Relaxed structures from a DFT study of these cases:
- Br in place of one Si atom in the top plane of the Si-terminated PtSi(011) surface; axes b < a < c
- Br in place of one Si atom 3.1 Å below the Si-terminated PtSi(011) surface; axes b < a < c
- Br in place of one Si atom 5.1 Å below the Si-terminated PtSi(011) surface; axes b < a < c

They can include metastable forms, forms that only their symmetry keeps from distorting, and reference structures, such as a clean host or a free molecule. Many lattices were held, and may come from another functional. Learned potentials proposed many of the starting structures, and made any amorphous part.

A slab (1 Br, 32 Pt and 31 Si atoms), relaxed in rev-vdW-DF2 with the first 20 atoms held:
64
Lattice="8.9815 0 0 -1.863 8.7861 0 0 0 24.9" pbc="T T F"
Si 0.197 2.176 5.5
Si 5.962 3.749 5.5
Si 3.756 6.569 5.5
Si 0.54 8.143 5.5
Pt 2.426 1.629 6.359
Pt 6.959 1.682 6.359
Pt 5.985 6.022 6.359
Pt 1.537 6.075 6.359
Pt -0.69 4.241 6.709
Pt 3.758 4.189 6.709
Pt -1.664 8.582 6.709
Pt 2.869 8.634 6.709
Si 4.755 2.121 7.567
Si 1.539 3.695 7.567
Si -0.667 6.514 7.567
Si 5.098 8.088 7.567
Si 1.659 0.991 8.597
Si 7.425 2.565 8.597
Si 5.218 5.384 8.597
Si 2.002 6.958 8.597
Pt 3.852 0.463 9.532
Pt 8.398 0.517 9.523
Pt 2.972 4.904 9.499
Pt 7.421 4.865 9.522
Pt 5.193 3.041 9.775
Pt 0.727 3.069 9.807
Pt -0.235 7.439 9.794
Pt 4.283 7.465 9.787
Si 6.175 0.963 10.621
Si 0.744 5.348 10.611
Si 2.971 2.554 10.652
Si 6.532 6.964 10.659
Si 6.634 4.252 11.74
Si 3.419 5.832 11.72
Si -0.14 1.4 11.763
Si 1.175 8.629 11.752
Pt -0.15 3.693 12.635
Pt 4.4 3.757 12.552
Pt 3.415 8.115 12.568
Pt -1.025 8.151 12.687
Pt 2.149 1.908 12.833
Pt 6.622 1.881 12.803
Pt 1.191 6.254 12.772
Pt 5.723 6.324 12.861
Si 4.401 1.459 13.708
Si 2.133 4.176 13.695
Si -1.022 5.846 13.783
Si 5.678 8.563 13.782
Si 4.826 4.792 14.829
Si 7.957 3.207 14.916
Si 2.639 7.578 14.882
Si 1.138 0.261 15.196
Pt 0.402 6.991 15.498
Pt 5.657 2.646 15.551
Pt 1.279 2.708 15.611
Pt 2.61 5.241 15.748
Pt 4.846 7.148 15.665
Pt 3.471 0.864 15.804
Pt 7.926 0.96 15.758
Pt 7.096 5.237 15.888
Si 5.76 0.395 16.733
Si 3.53 3.169 16.732
Si 0.371 4.844 16.658
Br 5.931 6.184 18.005

A slab (1 Br, 32 Pt and 31 Si atoms), relaxed in rev-vdW-DF2 with the first 20 atoms held:
64
Lattice="8.9815 0 0 -1.863 8.7861 0 0 0 24.9" pbc="T T F"
Si 0.197 2.176 5.5
Si 5.962 3.749 5.5
Si 3.756 6.569 5.5
Si 0.54 8.143 5.5
Pt 2.426 1.629 6.359
Pt 6.959 1.682 6.359
Pt 5.985 6.022 6.359
Pt 1.537 6.075 6.359
Pt -0.69 4.241 6.709
Pt 3.758 4.189 6.709
Pt -1.664 8.582 6.709
Pt 2.869 8.634 6.709
Si 4.755 2.121 7.567
Si 1.539 3.695 7.567
Si -0.667 6.514 7.567
Si 5.098 8.088 7.567
Si 1.659 0.991 8.597
Si 7.425 2.565 8.597
Si 5.218 5.384 8.597
Si 2.002 6.958 8.597
Pt 3.857 0.464 9.515
Pt 8.396 0.519 9.504
Pt 2.976 4.911 9.509
Pt 7.426 4.859 9.508
Pt 5.195 3.041 9.793
Pt 0.727 3.068 9.801
Pt -0.228 7.439 9.796
Pt 4.284 7.475 9.804
Si 6.16 0.952 10.637
Si 2.972 2.556 10.636
Si 0.74 5.344 10.611
Si 6.534 6.954 10.626
Si -0.144 1.423 11.741
Si 6.628 4.239 11.729
Si 3.427 5.835 11.731
Si 1.223 8.641 11.753
Pt 4.403 3.763 12.601
Pt -1.006 8.158 12.631
Pt -0.16 3.71 12.651
Pt 3.427 8.109 12.685
Pt 2.144 1.922 12.806
Pt 6.625 1.886 12.818
Pt 1.2 6.265 12.768
Pt 5.735 6.31 12.8
Si 4.387 1.477 13.716
Si 2.123 4.172 13.711
Si -1.014 5.874 13.727
Si 5.745 8.576 13.73
Si 7.922 3.143 14.94
Si 4.755 4.718 14.902
Si 2.535 7.499 14.933
Si 1.114 0.215 15.118
Pt 0.319 6.935 15.533
Pt 4.799 7.098 15.468
Pt 1.242 2.647 15.593
Pt 5.622 2.581 15.665
Pt 7.012 5.208 15.748
Pt 3.425 0.819 15.784
Pt 7.932 0.894 15.767
Pt 2.531 5.18 15.81
Si 5.759 0.269 16.632
Si 3.454 3.105 16.745
Si 0.235 4.776 16.684
Br 3.538 8.72 18.822

A slab (1 Br, 32 Pt and 31 Si atoms), relaxed in rev-vdW-DF2 with the first 20 atoms held:
64
Lattice="8.9815 0 0 -1.863 8.7861 0 0 0 24.9" pbc="T T F"
Si 0.197 2.176 5.5
Si 5.962 3.749 5.5
Si 3.756 6.569 5.5
Si 0.54 8.143 5.5
Pt 2.426 1.629 6.359
Pt 6.959 1.682 6.359
Pt 5.985 6.022 6.359
Pt 1.537 6.075 6.359
Pt -0.69 4.241 6.709
Pt 3.758 4.189 6.709
Pt -1.664 8.582 6.709
Pt 2.869 8.634 6.709
Si 4.755 2.121 7.567
Si 1.539 3.695 7.567
Si -0.667 6.514 7.567
Si 5.098 8.088 7.567
Si 1.659 0.991 8.597
Si 7.425 2.565 8.597
Si 5.218 5.384 8.597
Si 2.002 6.958 8.597
Pt 3.852 0.465 9.538
Pt 8.399 0.517 9.515
Pt 2.974 4.905 9.506
Pt 7.414 4.863 9.52
Pt 5.178 3.041 9.803
Pt 0.725 3.069 9.805
Pt -0.22 7.434 9.76
Pt 4.287 7.459 9.791
Si 6.164 0.953 10.614
Si 0.748 5.349 10.615
Si 6.545 6.978 10.64
Si 2.963 2.559 10.663
Si 6.596 4.24 11.734
Si 3.407 5.815 11.736
Si -0.147 1.402 11.763
Si 1.167 8.637 11.767
Pt -0.165 3.687 12.618
Pt -1.072 8.093 12.58
Pt 3.425 8.113 12.586
Pt 4.364 3.764 12.663
Pt 2.114 1.896 12.815
Pt 6.582 1.891 12.784
Pt 1.197 6.281 12.785
Pt 5.694 6.319 12.808
Si 4.35 1.429 13.712
Si 2.064 4.146 13.738
Si -1.016 5.842 13.676
Si 5.738 8.624 13.7
Si 7.976 3.195 14.912
Si 4.785 4.814 14.922
Si 2.565 7.589 14.873
Pt 5.656 2.663 15.521
Pt 0.312 6.998 15.511
Pt 4.853 7.155 15.611
Pt 1.213 2.725 15.693
Pt 3.399 0.799 15.768
Pt 7.896 0.936 15.789
Pt 2.572 5.278 15.762
Pt 7.03 5.311 15.783
Si 7.244 7.797 16.219
Si 3.459 3.087 16.62
Si 5.653 0.4 16.659
Si 0.312 4.781 16.656
Br 3.759 3.496 18.812

A slab (1 Br, 32 Pt and 31 Si atoms), relaxed in rev-vdW-DF2 with the first 20 atoms held:
64
Lattice="8.9815 0 0 -1.863 8.7861 0 0 0 24.9" pbc="T T F"
Si 0.197 2.176 5.5
Si 5.962 3.749 5.5
Si 3.756 6.569 5.5
Si 0.54 8.143 5.5
Pt 2.426 1.629 6.359
Pt 6.959 1.682 6.359
Pt 5.985 6.022 6.359
Pt 1.537 6.075 6.359
Pt -0.69 4.241 6.709
Pt 3.758 4.189 6.709
Pt -1.664 8.582 6.709
Pt 2.869 8.634 6.709
Si 4.755 2.121 7.567
Si 1.539 3.695 7.567
Si -0.667 6.514 7.567
Si 5.098 8.088 7.567
Si 1.659 0.991 8.597
Si 7.425 2.565 8.597
Si 5.218 5.384 8.597
Si 2.002 6.958 8.597
Pt 3.854 0.465 9.546
Pt 8.397 0.522 9.516
Pt 2.973 4.908 9.513
Pt 7.416 4.863 9.522
Pt 5.184 3.038 9.791
Pt 0.725 3.071 9.801
Pt -0.218 7.438 9.751
Pt 4.29 7.464 9.799
Si 6.163 0.956 10.625
Si 0.744 5.351 10.621
Si 6.546 6.972 10.638
Si 2.964 2.562 10.667
Si 6.598 4.248 11.737
Si 3.402 5.83 11.739
Si -0.151 1.415 11.765
Si 1.166 8.641 11.773
Pt -1.081 8.089 12.539
Pt -0.168 3.704 12.62
Pt 4.364 3.767 12.634
Pt 3.417 8.126 12.616
Pt 2.111 1.904 12.815
Pt 6.584 1.895 12.797
Pt 1.2 6.278 12.795
Pt 5.684 6.316 12.816
Si 4.34 1.45 13.721
Si -1.022 5.869 13.693
Si 5.748 8.613 13.696
Si 2.085 4.152 13.754
Si 7.948 3.187 14.912
Si 4.752 4.822 14.916
Si 2.51 7.587 14.889
Pt 5.641 2.674 15.526
Pt 0.244 7.008 15.512
Pt 1.194 2.696 15.608
Pt 4.809 7.169 15.619
Pt 7.903 0.898 15.749
Pt 3.365 0.815 15.758
Pt 2.547 5.288 15.798
Pt 6.999 5.304 15.778
Si 7.196 7.747 16.498
Si 5.648 0.41 16.628
Si 3.4 3.108 16.648
Si 0.285 4.785 16.653
Br 7.263 7.901 18.755

A slab (1 Br, 32 Pt and 31 Si atoms), relaxed in rev-vdW-DF2 with the first 20 atoms held:
64
Lattice="8.9815 0 0 -1.863 8.7861 0 0 0 24.9" pbc="T T F"
Si 0.197 2.176 5.5
Si 5.962 3.749 5.5
Si 3.756 6.569 5.5
Si 0.54 8.143 5.5
Pt 2.426 1.629 6.359
Pt 6.959 1.682 6.359
Pt 5.985 6.022 6.359
Pt 1.537 6.075 6.359
Pt -0.69 4.241 6.709
Pt 3.758 4.189 6.709
Pt -1.664 8.582 6.709
Pt 2.869 8.634 6.709
Si 4.755 2.121 7.567
Si 1.539 3.695 7.567
Si -0.667 6.514 7.567
Si 5.098 8.088 7.567
Si 1.659 0.991 8.597
Si 7.425 2.565 8.597
Si 5.218 5.384 8.597
Si 2.002 6.958 8.597
Pt 8.402 0.488 9.445
Pt 2.946 4.917 9.463
Pt 7.4 4.85 9.523
Pt 3.859 0.458 9.551
Pt 5.169 3.031 9.791
Pt 0.728 3.068 9.818
Pt -0.232 7.417 9.809
Pt 4.292 7.448 9.832
Si 6.172 0.93 10.633
Si 2.971 2.568 10.712
Si 0.718 5.331 10.66
Si 6.523 6.929 10.714
Si -0.048 1.431 11.636
Si 6.586 4.24 11.737
Si 3.368 5.866 11.682
Si 1.163 8.599 11.756
Pt 4.258 3.901 12.545
Pt -1.073 8.072 12.602
Pt 6.915 1.872 12.684
Pt -0.167 3.819 12.71
Pt 3.349 7.964 12.717
Pt 1.98 1.822 12.816
Pt 1.169 6.241 12.842
Pt 5.741 6.263 12.957
Si 5.666 8.555 13.746
Br 4.597 1.615 13.849
Si 2.096 4.126 13.761
Si -1.026 5.84 13.84
Si 1.238 0.348 14.941
Si 7.874 3.075 14.983
Si 4.77 4.695 15.015
Si 2.505 7.526 15.045
Pt 1.249 2.643 15.663
Pt 0.242 6.986 15.682
Pt 4.809 7.057 15.718
Pt 7.919 0.82 15.867
Pt 2.485 5.206 15.864
Pt 7.007 5.206 15.933
Pt 3.398 0.769 16.262
Pt 5.696 2.688 16.254
Si 5.695 0.277 16.803
Si 0.258 4.655 16.81
Si 7.049 7.538 16.835
Si 3.404 3.152 16.857

A slab (1 Br, 32 Pt and 31 Si atoms), relaxed in rev-vdW-DF2 with the first 20 atoms held:
64
Lattice="8.9815 0 0 -1.863 8.7861 0 0 0 24.9" pbc="T T F"
Si 0.197 2.176 5.5
Si 5.962 3.749 5.5
Si 3.756 6.569 5.5
Si 0.54 8.143 5.5
Pt 2.426 1.629 6.359
Pt 6.959 1.682 6.359
Pt 5.985 6.022 6.359
Pt 1.537 6.075 6.359
Pt -0.69 4.241 6.709
Pt 3.758 4.189 6.709
Pt -1.664 8.582 6.709
Pt 2.869 8.634 6.709
Si 4.755 2.121 7.567
Si 1.539 3.695 7.567
Si -0.667 6.514 7.567
Si 5.098 8.088 7.567
Si 1.659 0.991 8.597
Si 7.425 2.565 8.597
Si 5.218 5.384 8.597
Si 2.002 6.958 8.597
Pt 3.938 0.633 9.352
Pt 7.409 4.857 9.547
Pt 8.412 0.517 9.631
Pt 2.984 4.927 9.57
Pt -0.225 7.388 9.646
Pt 0.723 3.09 9.78
Pt 4.247 7.51 9.794
Pt 5.232 3.084 9.865
Si 2.974 2.592 10.623
Si 6.521 6.987 10.617
Si 6.142 0.958 10.719
Si 0.742 5.335 10.732
Si 6.57 4.225 11.75
Si 3.434 5.88 11.784
Br 0.888 8.432 11.771
Si -0.194 1.364 11.895
Pt -0.215 3.712 12.615
Pt 2.139 2.018 12.819
Pt 4.357 3.817 12.754
Pt 5.759 6.292 12.765
Pt 3.511 8.156 12.773
Pt 6.572 1.934 12.924
Pt 1.315 6.095 13.042
Pt -1.313 8.301 13.29
Si 4.353 1.491 13.835
Si -1.053 5.812 13.811
Si 2.085 4.07 13.914
Si 5.487 8.569 14.026
Si 7.934 3.151 15.001
Si 4.721 4.77 15.004
Si 2.512 7.573 14.993
Si 1.142 0.442 15.377
Pt 0.215 7.002 15.622
Pt 5.64 2.635 15.724
Pt 4.776 7.072 15.832
Pt 1.235 2.76 15.867
Pt 6.956 5.243 15.908
Pt 2.471 5.28 15.939
Pt 3.43 0.894 15.955
Pt 7.831 0.913 16.093
Si 3.52 3.22 16.904
Si 0.204 4.807 16.914
Si 6.999 7.5 16.938
Si 5.606 0.347 16.977
